Relaxed structures: Pnma Ni2Si(001) on Pnma Sr2Ge(100)

5 cells of Ni2Si(001) on 2 of Sr2Ge(100), with [100] along [010]; the film is strained by +4.6% and +3.5% in the plane and −2.8% along its normal. The learned potential PET-MAD placed the film on the substrate, for up to three pairs of terminations. DFT then relaxed up to 6 Å on each side of the interface, with the rest of the substrate held and the rest of the film rigid, and the same atoms of each slab alone.

The interface (24 Ge, 80 Ni, 40 Si and 48 Sr atoms), relaxed in r2SCAN+rVV10:
192
Lattice="5.1402 0 0 0 19.1389 0 0 0 51.2" pbc="T T F"
Sr 1.286 7.729 6.618
Sr 1.286 17.298 6.618
Sr 1.284 3.782 7.101
Sr 1.284 13.351 7.101
Ge 3.856 5.863 7.848
Ge 3.856 15.433 7.848
Ge 1.287 0.982 8.322
Ge 1.287 10.551 8.322
Sr 3.858 8.996 8.973
Sr 3.858 18.566 8.973
Sr 3.861 3.115 9.949
Sr 3.861 12.685 9.949
Sr 1.289 6.472 10.311
Sr 1.289 16.042 10.311
Sr 1.285 0.746 11.476
Sr 1.285 10.315 11.476
Ge 1.285 3.81 12.234
Ge 3.855 8.595 12.177
Ge 1.285 13.38 12.234
Ge 3.855 18.165 12.177
Sr 3.855 5.537 13.001
Sr 3.855 15.107 13.001
Sr 3.855 1.677 14.082
Sr 3.855 11.246 14.082
Sr 1.285 7.893 14.384
Sr 1.285 17.462 14.384
Sr 1.285 4.032 15.466
Sr 1.285 13.601 15.466
Ge 3.855 5.759 16.232
Ge 3.855 15.329 16.232
Ge 1.285 0.974 16.289
Ge 1.285 10.544 16.289
Sr 3.855 8.817 17.056
Sr 3.855 18.386 17.056
Sr 3.855 3.108 18.138
Sr 3.855 12.678 18.138
Sr 1.285 6.461 18.439
Sr 1.285 16.031 18.439
Sr 1.285 0.753 19.521
Sr 1.285 10.322 19.521
Ge 1.285 3.81 20.345
Ge 3.855 8.595 20.287
Ge 1.285 13.38 20.345
Ge 3.855 18.165 20.287
Sr 3.855 5.537 21.111
Sr 3.855 15.107 21.111
Sr 3.855 1.677 22.193
Sr 3.855 11.246 22.193
Sr 1.285 7.893 22.494
Sr 1.285 17.462 22.494
Sr 1.285 4.032 23.576
Sr 1.285 13.601 23.576
Ge 3.855 5.759 24.342
Ge 3.855 15.329 24.342
Ge 1.285 0.974 24.4
Ge 1.285 10.544 24.4
Sr 3.853 8.746 24.997
Sr 3.86 18.352 25.316
Sr 3.858 2.793 26.013
Sr 3.866 12.357 26.004
Sr 1.301 15.913 26.738
Sr 1.275 6.562 27.011
Ge 3.86 8.749 27.946
Sr 1.292 10.301 27.919
Ge 3.873 17.343 28.183
Sr 1.31 18.565 29.532
Sr 3.928 14.92 30.236
Sr 3.904 2.894 30.356
Sr 3.878 6.957 30.378
Ge 1.157 4.959 30.542
Sr 3.901 10.709 30.488
Ge 1.157 12.732 30.529
Ni 1.281 3.045 32.048
Ni 1.279 6.861 32.128
Ni 1.302 10.822 32.079
Ni 1.288 14.6 32.07
Ni 1.191 18.405 32.308
Si 2.458 1.134 32.482
Si 2.394 8.838 32.529
Si 2.441 16.536 32.491
Si 2.589 4.963 32.577
Si 2.603 12.72 32.577
Ni 4.875 4.966 32.808
Ni 4.879 12.709 32.816
Ni 4.796 1.161 32.877
Ni 4.833 8.834 32.895
Ni 4.797 16.512 32.902
Ni 3.18 3.034 33.699
Ni 3.188 6.941 33.697
Ni 3.185 10.738 33.707
Ni 3.185 14.649 33.698
Ni 3.167 18.406 33.681
Si 0.266 3.068 34.054
Si 0.245 6.908 34.082
Si 0.263 10.765 34.054
Si 0.264 14.612 34.065
Si 0.154 18.411 34.201
Ni 1.6 1.158 34.672
Ni 1.606 5.001 34.66
Ni 1.601 8.834 34.704
Ni 1.609 12.687 34.654
Ni 1.602 16.525 34.689
Ni 4.18 5.006 35.289
Ni 4.18 8.843 35.349
Ni 4.18 12.68 35.293
Ni 4.181 1.183 35.352
Ni 4.178 16.503 35.36
Si 2.86 3.098 35.928
Si 2.865 6.927 35.926
Si 2.865 10.756 35.932
Si 2.859 14.584 35.926
Si 2.857 18.411 35.916
Ni 0.584 3.103 36.264
Ni 0.587 6.923 36.276
Ni 0.585 10.765 36.262
Ni 0.585 14.583 36.27
Ni 0.605 18.414 36.329
Ni 2.315 1.186 37.109
Ni 2.323 5.014 37.097
Ni 2.316 8.841 37.116
Ni 2.321 12.669 37.098
Ni 2.315 16.496 37.114
Si 0.029 1.188 37.433
Si 0.029 5.016 37.433
Si 0.029 8.843 37.433
Si 0.029 12.671 37.433
Si 0.029 16.499 37.433
Ni 3.862 3.094 38.05
Ni 3.862 6.922 38.05
Ni 3.862 10.749 38.05
Ni 3.862 14.577 38.05
Ni 3.862 18.405 38.05
Ni 1.29 3.097 38.705
Ni 1.29 6.925 38.705
Ni 1.29 10.753 38.705
Ni 1.29 14.581 38.705
Ni 1.29 18.408 38.705
Si 2.596 1.19 39.323
Si 2.596 5.018 39.323
Si 2.596 8.845 39.323
Si 2.596 12.673 39.323
Si 2.596 16.501 39.323
Ni 4.894 1.168 39.664
Ni 4.894 4.996 39.664
Ni 4.894 8.824 39.664
Ni 4.894 12.652 39.664
Ni 4.894 16.479 39.664
Ni 3.178 3.098 40.471
Ni 3.178 6.926 40.471
Ni 3.178 10.753 40.471
Ni 3.178 14.581 40.471
Ni 3.178 18.409 40.471
Si 0.314 3.088 40.861
Si 0.314 6.916 40.861
Si 0.314 10.744 40.861
Si 0.314 14.572 40.861
Si 0.314 18.4 40.861
Ni 1.634 1.179 41.437
Ni 1.634 5.007 41.437
Ni 1.634 8.835 41.437
Ni 1.634 12.662 41.437
Ni 1.634 16.49 41.437
Ni 4.207 1.178 42.054
Ni 4.207 5.006 42.054
Ni 4.207 8.833 42.054
Ni 4.207 12.661 42.054
Ni 4.207 16.489 42.054
Si 2.837 3.095 42.666
Si 2.837 6.923 42.666
Si 2.837 10.751 42.666
Si 2.837 14.579 42.666
Si 2.837 18.406 42.666
Ni 0.653 3.094 43.117
Ni 0.653 6.922 43.117
Ni 0.653 10.749 43.117
Ni 0.653 14.577 43.117
Ni 0.653 18.405 43.117
Ni 2.289 1.181 43.873
Ni 2.289 5.009 43.873
Ni 2.289 8.837 43.873
Ni 2.289 12.665 43.873
Ni 2.289 16.492 43.873
Si 5.071 1.182 44.238
Si 5.071 5.01 44.238
Si 5.071 8.838 44.238
Si 5.071 12.665 44.238
Si 5.071 16.493 44.238
Ni 3.87 3.096 44.595
Ni 3.87 6.924 44.595
Ni 3.87 10.752 44.595
Ni 3.87 14.579 44.595
Ni 3.87 18.407 44.595

The strained slab of Pnma Ni2Si(001) alone (80 Ni and 40 Si atoms), relaxed in r2SCAN+rVV10:
120
Lattice="5.1402 0 0 0 19.1389 0 0 0 25.6" pbc="T T F"
Ni 1.263 3.103 6.588
Ni 1.263 6.934 6.588
Ni 1.263 10.76 6.588
Ni 1.263 14.588 6.588
Ni 1.263 18.417 6.588
Si 2.478 1.191 6.944
Si 2.474 5.019 6.944
Si 2.477 8.846 6.944
Si 2.476 12.674 6.944
Si 2.475 16.502 6.944
Ni 4.819 1.19 7.329
Ni 4.819 5.018 7.329
Ni 4.819 8.846 7.329
Ni 4.819 12.674 7.329
Ni 4.819 16.501 7.329
Ni 3.187 3.105 8.075
Ni 3.187 6.931 8.075
Ni 3.187 10.76 8.075
Ni 3.187 14.588 8.075
Ni 3.187 18.415 8.075
Si 0.236 3.104 8.515
Si 0.236 6.931 8.515
Si 0.236 10.759 8.515
Si 0.236 14.587 8.515
Si 0.236 18.415 8.515
Ni 1.611 1.19 9.113
Ni 1.611 5.018 9.114
Ni 1.611 8.845 9.114
Ni 1.611 12.673 9.114
Ni 1.611 16.5 9.114
Ni 4.173 1.19 9.765
Ni 4.174 5.018 9.765
Ni 4.173 8.845 9.765
Ni 4.173 12.673 9.765
Ni 4.174 16.501 9.765
Si 2.848 3.102 10.323
Si 2.848 6.93 10.323
Si 2.849 10.758 10.324
Si 2.848 14.586 10.323
Si 2.849 18.414 10.323
Ni 0.581 3.104 10.702
Ni 0.581 6.932 10.702
Ni 0.581 10.759 10.702
Ni 0.581 14.587 10.702
Ni 0.581 18.415 10.702
Ni 2.306 1.187 11.532
Ni 2.307 5.015 11.532
Ni 2.306 8.843 11.532
Ni 2.306 12.671 11.532
Ni 2.307 16.498 11.532
Si 0.016 1.189 11.854
Si 0.016 5.017 11.854
Si 0.016 8.845 11.854
Si 0.016 12.673 11.854
Si 0.016 16.5 11.854
Ni 3.848 3.095 12.472
Ni 3.848 6.923 12.472
Ni 3.848 10.751 12.472
Ni 3.848 14.579 12.472
Ni 3.848 18.407 12.472
Ni 1.276 3.099 13.126
Ni 1.276 6.927 13.126
Ni 1.276 10.754 13.126
Ni 1.276 14.582 13.126
Ni 1.276 18.41 13.126
Si 2.583 1.191 13.744
Si 2.583 5.019 13.744
Si 2.583 8.847 13.744
Si 2.583 12.675 13.744
Si 2.583 16.503 13.744
Ni 4.881 1.17 14.085
Ni 4.881 4.998 14.085
Ni 4.881 8.825 14.085
Ni 4.881 12.653 14.085
Ni 4.881 16.481 14.085
Ni 3.164 3.099 14.892
Ni 3.164 6.927 14.892
Ni 3.164 10.755 14.892
Ni 3.164 14.583 14.892
Ni 3.164 18.41 14.892
Si 0.3 3.09 15.282
Si 0.3 6.918 15.282
Si 0.3 10.746 15.282
Si 0.3 14.573 15.282
Si 0.3 18.401 15.282
Ni 1.62 1.181 15.858
Ni 1.62 5.008 15.858
Ni 1.62 8.836 15.858
Ni 1.62 12.664 15.858
Ni 1.62 16.492 15.858
Ni 4.193 1.179 16.476
Ni 4.193 5.007 16.476
Ni 4.193 8.835 16.476
Ni 4.193 12.663 16.476
Ni 4.193 16.491 16.476
Si 2.823 3.097 17.087
Si 2.823 6.925 17.087
Si 2.823 10.752 17.087
Si 2.823 14.58 17.087
Si 2.823 18.408 17.087
Ni 0.639 3.096 17.538
Ni 0.639 6.923 17.538
Ni 0.639 10.751 17.538
Ni 0.639 14.579 17.538
Ni 0.639 18.407 17.538
Ni 2.276 1.183 18.294
Ni 2.276 5.011 18.294
Ni 2.276 8.838 18.294
Ni 2.276 12.666 18.294
Ni 2.276 16.494 18.294
Si 5.057 1.184 18.659
Si 5.057 5.011 18.659
Si 5.057 8.839 18.659
Si 5.057 12.667 18.659
Si 5.057 16.495 18.659
Ni 3.857 3.098 19.016
Ni 3.857 6.926 19.016
Ni 3.857 10.753 19.016
Ni 3.857 14.581 19.016
Ni 3.857 18.409 19.016

The interface (24 Ge, 80 Ni, 40 Si and 48 Sr atoms), relaxed in r2SCAN+rVV10:
192
Lattice="5.1402 0 0 0 19.1389 0 0 0 50.4" pbc="T T F"
Sr 1.286 7.729 6.756
Sr 1.286 17.298 6.756
Sr 1.284 3.782 7.239
Sr 1.284 13.351 7.239
Ge 3.856 5.863 7.987
Ge 3.856 15.433 7.987
Ge 1.287 0.982 8.46
Ge 1.287 10.551 8.46
Sr 3.858 8.996 9.111
Sr 3.858 18.566 9.111
Sr 3.861 3.115 10.087
Sr 3.861 12.685 10.087
Sr 1.289 6.472 10.449
Sr 1.289 16.042 10.449
Sr 1.285 0.746 11.614
Sr 1.285 10.315 11.614
Ge 3.855 8.595 12.315
Ge 3.855 18.165 12.315
Ge 1.285 3.81 12.372
Ge 1.285 13.38 12.372
Sr 3.855 5.537 13.139
Sr 3.855 15.107 13.139
Sr 3.855 1.677 14.221
Sr 3.855 11.246 14.221
Sr 1.285 7.893 14.522
Sr 1.285 17.462 14.522
Sr 1.285 4.032 15.604
Sr 1.285 13.601 15.604
Ge 1.285 0.974 16.428
Ge 3.855 5.759 16.37
Ge 1.285 10.544 16.428
Ge 3.855 15.329 16.37
Sr 3.855 8.817 17.194
Sr 3.855 18.386 17.194
Sr 3.855 3.108 18.276
Sr 3.855 12.678 18.276
Sr 1.285 6.461 18.577
Sr 1.285 16.031 18.577
Sr 1.285 0.753 19.659
Sr 1.285 10.322 19.659
Ge 3.855 8.595 20.426
Ge 3.855 18.165 20.426
Ge 1.285 3.81 20.483
Ge 1.285 13.38 20.483
Sr 3.855 5.537 21.25
Sr 3.855 15.107 21.25
Sr 3.855 1.677 22.331
Sr 3.855 11.246 22.331
Sr 1.285 7.893 22.632
Sr 1.285 17.462 22.632
Sr 1.285 4.032 23.714
Sr 1.285 13.601 23.714
Ge 1.285 0.974 24.538
Ge 3.855 5.759 24.481
Ge 1.285 10.544 24.538
Ge 3.855 15.329 24.481
Sr 3.85 8.816 25.196
Sr 3.835 18.341 25.384
Sr 3.903 3.15 26.307
Sr 3.796 12.448 26.308
Sr 1.375 6.5 26.597
Sr 1.169 15.951 26.918
Sr 1.319 0.684 27.798
Sr 1.153 9.941 28.038
Ge 3.733 8.476 28.174
Ge 1.461 3.85 28.506
Ge 1.159 13.047 28.536
Ge 3.775 17.99 28.653
Sr 4.043 5.725 29.234
Sr 3.692 14.796 29.497
Sr 4.067 1.957 29.997
Sr 3.561 11.161 29.963
Ni 2.094 18.491 30.317
Ni 3.805 8.362 30.609
Ni 3.911 17.071 31.011
Si 1.43 4.665 31.1
Si 0.956 12.912 31.096
Si 1.667 8.703 31.384
Si 1.544 16.653 31.426
Si 1.558 1.164 31.533
Ni 3.722 4.776 31.667
Ni 3.851 13.02 31.911
Ni 0.413 6.724 32.04
Ni 0.317 14.88 32.092
Ni 0.616 10.802 32.181
Ni 0.328 18.499 32.196
Ni 0.339 3.081 32.302
Ni 2.811 15.024 32.544
Ni 2.804 2.822 32.635
Ni 2.945 6.991 32.559
Si 4.412 8.778 32.79
Ni 3.08 10.636 32.812
Ni 2.835 18.519 32.785
Si 4.199 1.165 33.23
Ni 1.802 12.838 33.315
Si 4.205 16.595 33.272
Ni 1.715 4.984 33.46
Si 4.54 5.108 33.621
Ni 1.443 8.79 33.631
Si 4.705 12.339 33.738
Ni 1.29 16.572 33.715
Ni 1.273 1.182 33.762
Ni 4.689 14.544 34.443
Ni 4.644 3.031 34.539
Ni 4.766 7.153 34.462
Ni 4.801 10.303 34.532
Ni 4.713 18.434 34.514
Si 1.968 6.893 34.745
Si 1.897 10.78 34.737
Si 1.927 14.596 34.748
Si 1.872 3.117 34.799
Si 1.854 18.415 34.866
Ni 3.166 1.153 35.442
Ni 3.208 12.624 35.446
Ni 3.189 16.49 35.412
Ni 3.22 5.012 35.466
Ni 3.137 8.801 35.501
Ni 0.641 5.018 35.93
Ni 0.649 12.602 35.903
Ni 0.596 1.163 36.139
Ni 0.6 16.453 36.113
Ni 0.647 8.755 36.151
Si 4.447 3.076 36.694
Si 4.447 6.904 36.694
Si 4.447 10.731 36.694
Si 4.447 14.559 36.694
Si 4.447 18.387 36.694
Ni 2.153 3.055 37.037
Ni 2.153 6.883 37.037
Ni 2.153 10.711 37.037
Ni 2.153 14.539 37.037
Ni 2.153 18.366 37.037
Ni 3.876 1.148 37.863
Ni 3.876 4.975 37.863
Ni 3.876 8.803 37.863
Ni 3.876 12.631 37.863
Ni 3.876 16.459 37.863
Si 1.579 1.126 38.205
Si 1.579 4.954 38.205
Si 1.579 8.782 38.205
Si 1.579 12.61 38.205
Si 1.579 16.438 38.205
Ni 0.272 3.048 38.822
Ni 0.272 6.876 38.822
Ni 0.272 10.704 38.822
Ni 0.272 14.531 38.822
Ni 0.272 18.359 38.822
Ni 2.839 3.05 39.439
Ni 2.839 6.878 39.439
Ni 2.839 10.706 39.439
Ni 2.839 14.533 39.439
Ni 2.839 18.361 39.439
Si 4.107 1.133 40.123
Si 4.107 4.961 40.123
Si 4.107 8.789 40.123
Si 4.107 12.617 40.123
Si 4.107 16.444 40.123
Ni 1.302 1.133 40.423
Ni 1.302 4.961 40.423
Ni 1.302 8.789 40.423
Ni 1.302 12.617 40.423
Ni 1.302 16.444 40.423
Ni 4.703 3.047 41.22
Ni 4.703 6.875 41.22
Ni 4.703 10.703 41.22
Ni 4.703 14.53 41.22
Ni 4.703 18.358 41.22
Si 1.898 3.046 41.542
Si 1.898 6.874 41.542
Si 1.898 10.702 41.542
Si 1.898 14.53 41.542
Si 1.898 18.358 41.542
Ni 3.205 1.134 42.361
Ni 3.205 4.962 42.361
Ni 3.205 8.79 42.361
Ni 3.205 12.617 42.361
Ni 3.205 16.445 42.361
Ni 0.555 1.133 42.799
Ni 0.555 4.96 42.799
Ni 0.555 8.788 42.799
Ni 0.555 12.616 42.799
Ni 0.555 16.444 42.799
Si 4.423 3.047 43.456
Si 4.423 6.875 43.456
Si 4.423 10.703 43.456
Si 4.423 14.531 43.456
Si 4.423 18.358 43.456
Ni 2.05 3.05 43.665
Ni 2.05 6.878 43.665
Ni 2.05 10.706 43.665
Ni 2.05 14.533 43.665
Ni 2.05 18.361 43.665

The strained slab of Pnma Ni2Si(001) alone (80 Ni and 40 Si atoms), relaxed in r2SCAN+rVV10:
120
Lattice="5.1402 0 0 0 19.1389 0 0 0 25.6" pbc="T T F"
Ni 3.83 1.132 6.587
Ni 3.829 4.96 6.587
Ni 3.829 8.787 6.587
Ni 3.83 12.615 6.587
Ni 3.829 16.443 6.587
Si 1.477 1.132 6.811
Si 1.476 4.96 6.811
Si 1.476 8.787 6.811
Si 1.477 12.615 6.811
Si 1.476 16.443 6.811
Ni 0.2 3.046 7.43
Ni 0.2 6.873 7.43
Ni 0.2 10.701 7.43
Ni 0.2 14.529 7.43
Ni 0.2 18.357 7.43
Ni 2.695 3.046 7.902
Ni 2.695 6.874 7.902
Ni 2.695 10.702 7.902
Ni 2.695 14.529 7.902
Ni 2.695 18.357 7.902
Si 4.061 1.133 8.705
Si 4.061 4.96 8.705
Si 4.061 8.788 8.705
Si 4.061 12.616 8.705
Si 4.061 16.444 8.705
Ni 1.238 1.132 9.043
Ni 1.238 4.959 9.043
Ni 1.238 8.787 9.043
Ni 1.238 12.615 9.043
Ni 1.238 16.443 9.043
Ni 4.665 3.046 9.821
Ni 4.665 6.874 9.821
Ni 4.664 10.702 9.821
Ni 4.664 14.53 9.821
Ni 4.665 18.358 9.821
Si 1.843 3.045 10.144
Si 1.843 6.872 10.144
Si 1.843 10.7 10.144
Si 1.843 14.528 10.144
Si 1.843 18.356 10.144
Ni 3.118 1.129 10.788
Ni 3.118 4.956 10.788
Ni 3.118 8.784 10.788
Ni 3.118 12.612 10.788
Ni 3.118 16.44 10.788
Ni 0.549 1.135 11.459
Ni 0.549 4.963 11.459
Ni 0.549 8.791 11.459
Ni 0.549 12.619 11.459
Ni 0.549 16.447 11.459
Si 4.391 3.054 12.044
Si 4.391 6.881 12.044
Si 4.391 10.709 12.044
Si 4.391 14.537 12.044
Si 4.391 18.365 12.044
Ni 2.097 3.033 12.388
Ni 2.097 6.861 12.388
Ni 2.097 10.689 12.388
Ni 2.097 14.517 12.388
Ni 2.097 18.344 12.388
Ni 3.82 1.126 13.213
Ni 3.82 4.953 13.213
Ni 3.82 8.781 13.213
Ni 3.82 12.609 13.213
Ni 3.82 16.437 13.213
Si 1.524 1.104 13.556
Si 1.524 4.932 13.556
Si 1.524 8.76 13.556
Si 1.524 12.588 13.556
Si 1.524 16.415 13.556
Ni 0.216 3.026 14.173
Ni 0.216 6.854 14.173
Ni 0.216 10.681 14.173
Ni 0.216 14.509 14.173
Ni 0.216 18.337 14.173
Ni 2.784 3.028 14.79
Ni 2.784 6.856 14.79
Ni 2.784 10.684 14.79
Ni 2.784 14.511 14.79
Ni 2.784 18.339 14.79
Si 4.051 1.111 15.474
Si 4.051 4.939 15.474
Si 4.051 8.767 15.474
Si 4.051 12.595 15.474
Si 4.051 16.422 15.474
Ni 1.247 1.111 15.774
Ni 1.247 4.939 15.774
Ni 1.247 8.767 15.774
Ni 1.247 12.594 15.774
Ni 1.247 16.422 15.774
Ni 4.647 3.025 16.571
Ni 4.647 6.853 16.571
Ni 4.647 10.681 16.571
Ni 4.647 14.508 16.571
Ni 4.647 18.336 16.571
Si 1.842 3.024 16.893
Si 1.842 6.852 16.893
Si 1.842 10.68 16.893
Si 1.842 14.508 16.893
Si 1.842 18.335 16.893
Ni 3.15 1.112 17.711
Ni 3.15 4.94 17.711
Ni 3.15 8.767 17.711
Ni 3.15 12.595 17.711
Ni 3.15 16.423 17.711
Ni 0.499 1.111 18.15
Ni 0.499 4.938 18.15
Ni 0.499 8.766 18.15
Ni 0.499 12.594 18.15
Ni 0.499 16.422 18.15
Si 4.367 3.025 18.807
Si 4.367 6.853 18.807
Si 4.367 10.681 18.807
Si 4.367 14.508 18.807
Si 4.367 18.336 18.807
Ni 1.995 3.028 19.015
Ni 1.995 6.856 19.015
Ni 1.995 10.683 19.015
Ni 1.995 14.511 19.015
Ni 1.995 18.339 19.015

The interface (24 Ge, 80 Ni, 40 Si and 48 Sr atoms), relaxed in r2SCAN+rVV10:
192
Lattice="5.1402 0 0 0 19.1389 0 0 0 51.2" pbc="T T F"
Sr 1.286 7.729 6.764
Sr 1.286 17.298 6.764
Sr 1.284 3.782 7.247
Sr 1.284 13.351 7.247
Ge 3.856 5.863 7.995
Ge 3.856 15.433 7.995
Ge 1.287 0.982 8.468
Ge 1.287 10.551 8.468
Sr 3.858 8.996 9.119
Sr 3.858 18.566 9.119
Sr 3.861 3.115 10.095
Sr 3.861 12.685 10.095
Sr 1.289 6.472 10.457
Sr 1.289 16.042 10.457
Sr 1.285 0.746 11.622
Sr 1.285 10.315 11.622
Ge 3.855 8.595 12.323
Ge 3.855 18.165 12.323
Ge 1.285 3.81 12.38
Ge 1.285 13.38 12.38
Sr 3.855 5.537 13.147
Sr 3.855 15.107 13.147
Sr 3.855 1.677 14.229
Sr 3.855 11.246 14.229
Sr 1.285 7.893 14.53
Sr 1.285 17.462 14.53
Sr 1.285 4.032 15.612
Sr 1.285 13.601 15.612
Ge 1.285 0.974 16.436
Ge 3.855 5.759 16.378
Ge 1.285 10.544 16.436
Ge 3.855 15.329 16.378
Sr 3.855 8.817 17.202
Sr 3.855 18.386 17.202
Sr 3.855 3.108 18.284
Sr 3.855 12.678 18.284
Sr 1.285 6.461 18.585
Sr 1.285 16.031 18.585
Sr 1.285 0.753 19.667
Sr 1.285 10.322 19.667
Ge 3.855 8.595 20.433
Ge 3.855 18.165 20.433
Ge 1.285 3.81 20.491
Ge 1.285 13.38 20.491
Sr 3.855 5.537 21.257
Sr 3.855 15.107 21.257
Sr 3.855 1.677 22.339
Sr 3.855 11.246 22.339
Sr 1.285 7.893 22.64
Sr 1.285 17.462 22.64
Sr 1.285 4.032 23.722
Sr 1.285 13.601 23.722
Ge 1.285 0.974 24.546
Ge 3.855 5.759 24.489
Ge 1.285 10.544 24.546
Ge 3.855 15.329 24.489
Sr 3.845 18.361 25.009
Sr 3.853 8.857 25.506
Sr 3.841 2.871 26.45
Sr 3.809 12.627 26.354
Sr 1.281 16.091 26.83
Sr 1.299 6.161 26.962
Sr 1.254 0.476 27.746
Ge 3.818 18.168 27.934
Ge 3.846 7.72 28.335
Ge 1.347 3.306 29.087
Ge 1.407 14.009 29.217
Sr 1.281 8.948 29.519
Sr 3.866 5.109 30.053
Sr 3.817 16.164 30.095
Sr 3.768 1.234 30.225
Sr 3.946 12.338 30.167
Si 1.216 3.157 31.587
Si 1.252 14.37 31.655
Si 1.385 18.344 31.818
Si 1.396 6.885 31.919
Si 1.391 10.754 31.979
Ni 4.183 6.953 32.292
Ni 4.233 3.095 32.408
Ni 4.193 10.64 32.397
Ni 4.221 14.47 32.418
Ni 4.255 18.341 32.354
Ni 0.745 1.169 32.856
Ni 0.738 16.389 32.859
Ni 0.658 4.99 32.954
Ni 0.68 8.793 33.037
Ni 0.609 12.606 33.057
Si 3.492 5.021 33.308
Si 3.42 8.772 33.323
Si 3.429 12.574 33.327
Si 3.56 16.435 33.349
Si 3.591 1.136 33.381
Ni 2.216 3.064 33.795
Ni 2.219 14.529 33.84
Ni 2.273 18.36 33.938
Ni 2.27 6.865 34.01
Ni 2.279 10.693 34.048
Ni 4.9 3.017 34.724
Ni 4.886 6.855 34.671
Ni 4.91 10.71 34.727
Ni 4.906 14.572 34.732
Ni 4.897 18.372 34.697
Si 1.075 1.133 35.158
Si 1.063 4.944 35.205
Si 1.073 16.462 35.163
Si 1.07 8.78 35.257
Si 1.082 12.637 35.262
Ni 3.334 1.137 35.582
Ni 3.35 4.94 35.55
Ni 3.371 8.782 35.575
Ni 3.369 12.641 35.563
Ni 3.342 16.452 35.567
Ni 1.642 3.038 36.394
Ni 1.624 6.858 36.424
Ni 1.633 10.708 36.441
Ni 1.648 14.559 36.405
Ni 1.626 18.364 36.41
Si 3.896 6.86 36.747
Si 3.893 3.047 36.772
Si 3.888 10.712 36.761
Si 3.895 14.545 36.774
Si 3.892 18.361 36.756
Ni 0.087 1.138 37.357
Ni 0.087 4.965 37.357
Ni 0.087 8.793 37.357
Ni 0.087 12.621 37.357
Ni 0.087 16.449 37.357
Ni 2.659 1.136 38.008
Ni 2.659 4.964 38.008
Ni 2.659 8.791 38.008
Ni 2.659 12.619 38.008
Ni 2.659 16.447 38.008
Si 1.347 3.043 38.626
Si 1.347 6.871 38.626
Si 1.347 10.699 38.626
Si 1.347 14.527 38.626
Si 1.347 18.354 38.626
Ni 4.193 3.064 38.97
Ni 4.193 6.892 38.97
Ni 4.193 10.719 38.97
Ni 4.193 14.547 38.97
Ni 4.193 18.375 38.97
Ni 0.775 1.134 39.79
Ni 0.775 4.962 39.79
Ni 0.775 8.789 39.79
Ni 0.775 12.617 39.79
Ni 0.775 16.445 39.79
Si 3.63 1.146 40.1
Si 3.63 4.974 40.1
Si 3.63 8.802 40.1
Si 3.63 12.63 40.1
Si 3.63 16.457 40.1
Ni 2.279 3.053 40.753
Ni 2.279 6.881 40.753
Ni 2.279 10.709 40.753
Ni 2.279 14.536 40.753
Ni 2.279 18.364 40.753
Ni 4.854 3.056 41.427
Ni 4.854 6.884 41.427
Ni 4.854 10.712 41.427
Ni 4.854 14.539 41.427
Ni 4.854 18.367 41.427
Si 1.071 1.142 42.01
Si 1.071 4.97 42.01
Si 1.071 8.798 42.01
Si 1.071 12.626 42.01
Si 1.071 16.453 42.01
Ni 3.321 1.142 42.258
Ni 3.321 4.97 42.258
Ni 3.321 8.798 42.258
Ni 3.321 12.625 42.258
Ni 3.321 16.453 42.258
Ni 1.558 3.056 43.239
Ni 1.558 6.883 43.239
Ni 1.558 10.711 43.239
Ni 1.558 14.539 43.239
Ni 1.558 18.367 43.239
Si 3.85 3.056 43.709
Si 3.85 6.883 43.709
Si 3.85 10.711 43.709
Si 3.85 14.539 43.709
Si 3.85 18.367 43.709
Ni 0.014 1.141 43.954
Ni 0.014 4.969 43.954
Ni 0.014 8.796 43.954
Ni 0.014 12.624 43.954
Ni 0.014 16.452 43.954
Ni 2.577 1.141 44.445
Ni 2.577 4.969 44.445
Ni 2.577 8.797 44.445
Ni 2.577 12.625 44.445
Ni 2.577 16.453 44.445
